Relaxed surfaces of Zr2Te4Bi3 (P-3)

Miller indices refer to the conventional cell with roughly a = 7.9 Å, c = 11.6 Å. A slab's termination, or an adsorbate's site, needn't be the most stable one. Unless it was free, the lattice is the bulk crystal's, which may come from another functional.

A (0001) slab (6 Bi, 8 Te and 4 Zr atoms), relaxed in r2SCAN+rVV10 with the first 4 atoms held:
18
Lattice="7.8421 0 0 -3.921 6.7914 0 0 0 23.4934" pbc="T T F"
Te 0 4.528 12.342
Te 1.966 1.121 12.374
Te 5.888 1.142 12.374
Te 3.909 4.528 12.374
Bi 2.604 0.022 7.391
Bi 6.521 2.244 7.391
Bi 2.638 4.525 7.391
Bi 1.292 2.284 9.008
Bi -2.589 4.531 9.008
Bi 1.297 6.768 9.008
Zr 0 0 14.172
Zr -1.966 3.415 14.172
Zr 1.947 3.382 14.172
Zr 0.019 6.786 14.172
Te -0.001 2.266 15.974
Te 3.921 2.264 15.962
Te -1.959 5.659 15.974
Te 1.959 5.658 15.974

A (01-11) slab (12 Bi, 16 Te and 8 Zr atoms), relaxed in r2SCAN+rVV10 with the first 16 atoms held:
36
Lattice="7.8421 0 0 -3.921 13.5495 0 0 0 25.5816" pbc="T T F"
Bi 1.306 9.197 11.477
Zr 1.961 1.702 11.841
Zr 5.882 1.702 11.841
Te 0 13.105 11.777
Te 3.909 13.131 11.76
Te 0 3.849 11.905
Te 3.933 3.822 11.922
Bi -1.306 7.757 12.205
Bi -2.574 10.297 13.377
Bi 2.654 8.926 14.224
Te 1.967 1.279 14.691
Te 5.887 1.29 14.708
Zr 0 3.404 14.779
Zr 3.921 3.404 14.779
Te 1.955 5.519 14.851
Te 5.875 5.529 14.868
Te -1.918 11.843 7.861
Te 2.007 11.64 8.245
Bi 0.92 8.163 8.539
Te 5.908 2.082 8.889
Te 1.994 2.107 8.951
Zr -3.895 13.508 8.996
Zr 0.039 13.495 9.006
Bi -1.291 6.296 9.359
Bi 4.945 8.773 9.774
Bi 2.75 6.781 10.454
Bi 1.061 11.297 15.185
Bi -1.005 9.171 15.799
Bi -2.788 11.487 16.334
Bi 2.74 9.774 17.199
Zr 5.903 5.136 17.636
Zr 1.972 5.158 17.623
Te 0.028 3.026 17.73
Te 3.937 3 17.679
Te 0.023 7.025 18.424
Te 3.953 6.785 18.799

A (02-21) slab (24 Bi, 32 Te and 16 Zr atoms), relaxed in r2SCAN+rVV10 with the first 29 atoms held:
72
Lattice="7.8421 0 0 -3.921 24.4129 0 0 0 27.3861" pbc="T T F"
Bi 5.188 7.658 11.782
Te 1.967 11.11 11.975
Te 5.887 11.116 11.994
Te 0 23.289 11.993
Te 3.909 23.319 11.983
Bi 2.574 6.123 12.274
Zr 1.961 0.945 12.572
Zr 5.882 0.945 12.572
Zr 0 13.151 12.572
Zr 3.921 13.151 12.572
Bi -2.574 20.179 12.87
Te 0 3.013 13.152
Te 3.933 2.983 13.161
Te -1.967 15.192 13.17
Te 1.955 15.186 13.15
Bi 2.654 18.645 13.363
Bi 1.306 8.307 14.023
Bi 6.536 6.734 14.383
Bi 1.267 20.809 15.043
Te 3.909 12.057 15.245
Te -1.954 24.261 15.236
Te 0 12.027 15.255
Te 1.966 24.267 15.256
Bi -1.347 19.274 15.536
Zr 0 1.889 15.834
Zr 3.921 1.889 15.834
Zr -1.961 14.096 15.834
Zr 1.961 14.096 15.834
Bi 5.268 8.917 16.132
Te -1.977 23.052 7.799
Te 3.909 10.84 7.874
Te 0.001 10.495 8.185
Te 1.938 22.513 8.389
Bi 5.125 7.565 8.668
Bi 2.773 5.779 9.072
Zr -1.941 12.138 9.398
Zr 1.955 12.172 9.399
Zr -0.017 24.287 9.386
Zr 3.885 24.288 9.37
Te 5.857 1.959 9.738
Te -0.007 14.245 9.79
Te 3.929 14.238 9.847
Bi -2.763 19.725 9.78
Te 1.943 1.99 9.867
Bi 0.952 7.829 10.211
Bi 6.766 5.56 10.273
Bi 2.92 17.697 10.332
Bi 1.317 20.113 11.058
Bi -0.885 18.076 11.433
Te 1.945 4.032 16.326
Te 5.865 3.956 16.384
Te 0.012 16.182 16.416
Te 3.946 16.206 16.395
Bi 1.841 7.703 16.953
Bi -3.048 21.378 16.976
Bi 2.581 19.361 17.377
Bi -0.139 9.791 17.877
Bi -1.038 6.924 18.012
Bi 1 21.797 18.066
Te -1.96 13.059 18.538
Te 0.006 0.934 18.578
Te 1.967 13.08 18.648
Bi -1.145 19.754 18.621
Te 3.886 0.952 18.655
Zr 1.959 3.099 18.95
Zr 5.844 3.028 18.998
Zr 0.022 15.174 19.007
Zr 3.915 15.188 19.001
Te 3.919 4.831 19.954
Te 1.965 16.938 20.025
Te -0.01 4.485 20.401
Te -1.96 16.43 20.563

A (02-21) slab (36 Bi, 48 Te and 24 Zr atoms), relaxed in r2SCAN+rVV10 with the first 29 atoms held:
108
Lattice="7.8421 0 0 -3.921 24.4129 0 0 0 33.9094" pbc="T T F"
Bi 1.267 20.809 15.043
Te 3.909 12.057 15.245
Te -1.954 24.261 15.236
Te 0 12.027 15.255
Te 1.966 24.267 15.256
Bi -1.347 19.274 15.536
Zr 0 1.889 15.834
Zr 3.921 1.889 15.834
Zr -1.961 14.096 15.834
Zr 1.961 14.096 15.834
Bi 5.268 8.917 16.132
Te 1.955 3.924 16.412
Te 5.875 3.93 16.432
Te 0.012 16.134 16.423
Te 3.921 16.164 16.413
Bi 2.654 7.383 16.624
Bi -2.615 21.458 17.285
Bi 2.615 19.885 17.645
Bi 1.267 9.547 18.305
Te 0 0.766 18.516
Te 3.909 0.796 18.507
Te -1.954 13 18.498
Te 1.966 13.005 18.518
Bi 6.495 8.012 18.798
Zr 1.961 2.834 19.096
Zr 5.882 2.834 19.096
Zr 0 15.04 19.096
Zr 3.921 15.04 19.096
Bi 1.347 22.069 19.393
Te 3.916 10.849 7.803
Te -2.011 22.991 7.876
Te 0.009 10.226 8.428
Te 1.911 22.455 8.476
Zr -1.932 12.067 9.445
Zr 1.981 12.114 9.422
Zr -0.041 24.275 9.42
Zr 3.851 24.302 9.396
Bi 4.507 7.868 9.531
Te 5.827 1.973 9.734
Te 0.002 14.158 9.743
Te 1.924 1.991 9.829
Bi 2.127 5.943 9.771
Te 3.949 14.186 9.821
Bi -2.529 19.651 9.89
Bi 3.088 17.716 10.513
Bi 0.433 8.13 10.849
Bi 6.215 5.944 11.163
Bi 1.647 20.251 11.212
Bi -0.582 18.268 11.697
Te 2.022 11.097 11.985
Te 5.926 11.081 12.025
Te -0.059 23.31 12.025
Te 3.863 23.344 11.992
Zr 1.92 1.028 12.574
Zr 5.844 1.007 12.624
Bi 4.372 8.069 12.567
Zr 0.017 13.204 12.646
Zr 3.946 13.208 12.608
Bi 2.23 5.947 12.832
Bi -2.352 20.524 12.894
Te -0.044 3.039 13.136
Te 3.923 3.041 13.14
Te -1.945 15.23 13.132
Te 1.958 15.222 13.118
Bi 3.122 18.682 13.512
Bi 0.946 8.435 14.294
Bi 6.41 6.56 14.569
Te 0.024 4.865 19.785
Te 3.933 4.867 19.753
Te -1.936 17.073 19.756
Te 1.976 17.058 19.777
Bi -1.254 20.491 19.827
Bi 5.076 10.162 20.459
Bi 2.645 8.443 20.768
Bi -3.123 22.597 21.361
Te 5.938 1.648 21.775
Te 1.999 1.661 21.79
Te 0.054 13.815 21.8
Te 4.004 13.857 21.77
Bi 2.402 20.688 21.962
Zr -1.863 15.842 22.345
Zr 0.033 3.651 22.359
Zr 3.97 3.668 22.423
Zr 2.04 15.823 22.404
Bi 1.561 10.337 22.891
Te 5.907 5.759 23.033
Te 4.025 17.919 22.993
Te 0.11 17.964 22.96
Te 1.993 5.718 23.073
Bi 0.584 22.987 23.118
Bi 5.874 9.455 23.324
Bi -1.62 20.995 23.657
Bi -3.064 23.535 24.334
Bi 3.992 11.578 24.353
Bi 3.254 8.7 24.824
Bi 2.513 21.603 24.93
Te 3.963 2.563 25.091
Te 2.056 14.874 25.145
Te 0.012 2.602 25.221
Te -1.852 14.911 25.242
Zr 1.965 4.659 25.644
Zr 5.933 4.709 25.615
Zr 0.096 17.016 25.568
Zr 4.039 16.986 25.588
Te -1.854 18.866 26.452
Te 0.041 6.455 26.601
Te 2.066 18.312 27.101
Te 3.957 5.83 27.259

A (10-11) slab (12 Bi, 16 Te and 8 Zr atoms), relaxed in r2SCAN+rVV10 with the first 13 atoms held:
36
Lattice="7.8421 0 0 3.921 13.5495 0 0 0 27.5968" pbc="T T F"
Bi 6.536 11.14 11.882
Zr 1.961 5.039 12.326
Zr 5.882 5.039 12.326
Bi 9.148 12.488 12.769
Te 1.966 2.347 13.394
Te 5.888 2.357 13.377
Bi 10.496 9.97 13.901
Te 7.854 6.024 14.205
Te 3.921 6.052 14.22
Bi 5.268 11.388 14.669
Zr 3.921 3.337 15.264
Zr 7.842 3.337 15.264
Bi 6.495 8.836 15.859
Te 5.836 6.213 7.316
Te 9.754 6.986 7.36
Bi 6.721 12.116 8.945
Zr 7.773 6.543 9.284
Zr 3.898 6.551 9.284
Bi 5.019 0.339 9.897
Bi 10.63 11.475 10.305
Te 3.891 3.985 10.378
Te 7.831 3.97 10.383
Bi 4.941 13.508 10.91
Te 5.83 7.72 11.086
Te 9.751 7.675 11.158
Te 7.745 0.709 16.412
Bi 8.841 10.682 16.387
Te 3.847 0.653 16.473
Bi 2.872 8.452 16.828
Te 1.935 4.407 17.198
Te 5.868 4.418 17.207
Bi 4.862 10.537 17.679
Zr 1.91 1.827 18.278
Zr 5.795 1.847 18.286
Te 7.771 1.449 20.217
Te 3.843 2.141 20.248

A (10-10) slab (12 Bi, 16 Te and 8 Zr atoms), relaxed in r2SCAN+rVV10 with the first 12 atoms held:
36
Lattice="7.8421 0 0 0 11.7246 0 0 0 27.4834" pbc="T T F"
Zr 1.961 0 12.038
Zr 5.882 0 12.038
Bi 1.267 6.668 13.146
Te 0.012 1.794 13.17
Te 3.921 1.826 13.169
Bi 6.495 5.057 13.192
Te 1.966 9.931 14.312
Te 5.888 9.931 14.291
Zr 0 0 15.433
Zr 3.921 0 15.433
Bi 2.615 5.057 15.387
Bi 5.227 6.668 15.479
Te 5.817 10.744 6.798
Te 1.877 9.964 7.304
Zr 3.813 11.477 8.609
Zr 7.776 11.475 8.662
Te 1.89 1.686 9.54
Te 5.805 1.651 9.688
Bi 1.337 6.908 9.912
Bi 7 4.848 10.022
Te 3.873 9.9 10.903
Te 7.808 9.868 10.935
Bi 5.103 6.805 11.215
Bi 2.869 4.79 11.326
Te 5.829 1.924 16.441
Te 1.925 1.884 16.499
Bi 1.322 7.092 17.188
Bi 7.003 4.999 17.349
Te 3.839 10.2 17.866
Te 7.732 10.195 18.015
Bi 2.931 4.976 18.584
Bi 5.169 6.964 18.611
Zr 1.855 0.417 18.84
Zr 5.794 0.465 18.807
Te 7.751 2.027 20.062
Te 3.833 1.405 20.571

A (11-20) slab (18 Bi, 24 Te and 12 Zr atoms), relaxed in r2SCAN+rVV10 with the first 24 atoms held:
54
Lattice="11.7246 0 0 0 13.5829 0 0 0 26.7749" pbc="T T F"
Zr 0 0 11.421
Te 9.931 2.263 11.409
Te 1.826 4.528 11.421
Zr 0 6.791 11.421
Te 9.899 9.055 11.421
Te 1.794 11.32 11.433
Bi 6.668 6.838 12.727
Bi 6.668 11.295 12.688
Bi 6.668 2.241 12.768
Te 1.794 1.142 13.375
Zr 0 3.396 13.382
Te 9.931 5.65 13.388
Te 1.794 7.913 13.376
Zr 0 10.187 13.382
Te 9.931 12.462 13.387
Bi 5.057 4.55 13.995
Bi 5.057 13.537 14.036
Bi 5.057 9.079 14.075
Zr 0 0 15.342
Te 9.899 2.264 15.342
Zr 0 6.791 15.342
Te 9.931 9.055 15.33
Te 1.826 11.319 15.342
Te 1.794 4.528 15.354
Te 0.994 11.185 6.984
Te 10.37 2.374 7.087
Zr 11.533 13.545 7.781
Te 10.022 5.707 9.336
Te 1.666 7.912 9.311
Te 1.716 1.154 9.358
Zr 11.548 3.419 9.494
Zr 0.122 10.171 9.522
Te 9.822 12.352 9.556
Bi 6.999 8.155 9.769
Bi 6.818 3.714 9.948
Bi 6.456 12.769 9.916
Bi 4.897 6.073 10.375
Bi 4.861 10.207 10.416
Bi 4.692 1.617 10.601
Bi 7.238 5.421 16.125
Bi 6.859 0.756 16.363
Bi 6.752 10.041 16.425
Bi 5.043 7.547 16.816
Bi 5.212 3.296 16.859
Bi 4.723 12.268 16.95
Te 1.914 1.178 17.236
Zr 11.601 3.355 17.247
Zr 0.154 10.195 17.237
Te 9.864 12.38 17.288
Te 1.583 7.86 17.529
Te 10.141 5.702 17.57
Zr 0.041 13.58 18.891
Te 1.246 11.238 19.686
Te 10.644 2.36 19.756

A (11-21) slab (30 Bi, 40 Te and 20 Zr atoms), relaxed in r2SCAN+rVV10 with the first 22 atoms held:
90
Lattice="13.5829 0 0 -6.7914 12.3629 0 0 0 35.0637" pbc="T T F"
Zr 0 2.487 15.495
Zr 6.791 2.487 15.495
Te 4.528 0.756 16.074
Te 11.32 0.782 16.053
Bi 9.033 8.099 16.332
Bi 0.046 8.112 16.371
Bi 4.504 8.125 16.408
Te -1.142 4.808 16.779
Te 5.67 4.809 16.78
Zr 3.396 3.109 17.354
Zr 10.187 3.109 17.354
Te 1.121 1.409 17.928
Te 7.933 1.41 17.929
Bi -4.504 10.456 18.301
Bi -0.046 10.469 18.338
Bi 4.55 10.482 18.377
Te 2.264 5.462 18.635
Te 9.055 5.436 18.656
Zr 0 3.731 19.214
Zr 6.791 3.731 19.214
Te 4.528 2.026 19.771
Te 11.319 1.999 19.793
Te 2.335 0.768 7.12
Te 4.581 10.759 8.186
Zr -6.751 12.323 8.398
Te 5.615 2.281 9.027
Te -1.151 2.245 9.325
Zr 3.329 0.946 9.788
Zr 10.307 0.333 10.034
Te 1.113 11.346 10.061
Te -5.525 11.259 10.606
Te 9.193 2.842 11.015
Te 2.219 3.077 11.189
Zr 6.806 1.286 11.357
Bi 5.629 8.541 11.533
Zr 0.045 1.264 11.9
Bi -3.323 8.371 12.13
Te -2.257 12.033 12.059
Bi 1.142 8.361 12.158
Te 4.584 11.828 12.44
Bi 7.726 6.792 12.902
Te -1.144 3.563 13.026
Te 5.725 3.57 12.984
Bi 3.67 6.977 13.16
Bi -1.172 6.774 13.535
Zr 3.475 1.934 13.639
Zr 10.138 1.884 13.641
Te 7.818 0.246 14.012
Te 1.22 0.158 14.221
Bi 6.744 9.199 14.571
Bi 2.198 9.594 14.745
Bi -2.375 9.572 14.827
Te 2.257 4.205 14.913
Te 9.071 4.202 14.909
Bi 2.239 9.124 19.86
Bi 6.832 9.129 19.907
Bi -2.29 9.24 20.021
Te -1.163 6.01 20.578
Te 5.689 5.98 20.711
Zr 3.376 4.323 21.06
Zr 10.133 4.266 21.054
Te 1.178 2.534 21.617
Bi 2.423 11.63 21.613
Te 7.834 2.637 21.677
Bi 6.768 11.649 21.709
Bi -1.969 11.681 21.856
Te 2.199 6.637 22.489
Te 9.076 6.475 22.713
Zr -0.039 4.767 22.857
Bi -4.514 10.027 23.015
Zr 6.737 4.901 23.221
Bi 0.227 10.021 23.177
Bi 4.47 9.956 23.239
Te 11.338 2.928 23.462
Te 4.442 3.244 23.616
Te -1.286 7.067 24.299
Bi 8.338 0.701 24.607
Bi 3.483 0.105 24.821
Zr 3.271 5.588 24.811
Zr 10.256 5.021 24.909
Te 5.702 6.969 24.909
Bi 6.208 12.264 24.872
Te 1.178 3.578 25.37
Te 7.896 3.618 25.645
Bi -0.603 11.291 25.826
Bi -5.223 10.349 25.932
Bi 3.613 11.105 25.921
Zr -0.064 5.804 26.401
Te 2.173 7.348 26.834
Te -2.384 4.938 27.608
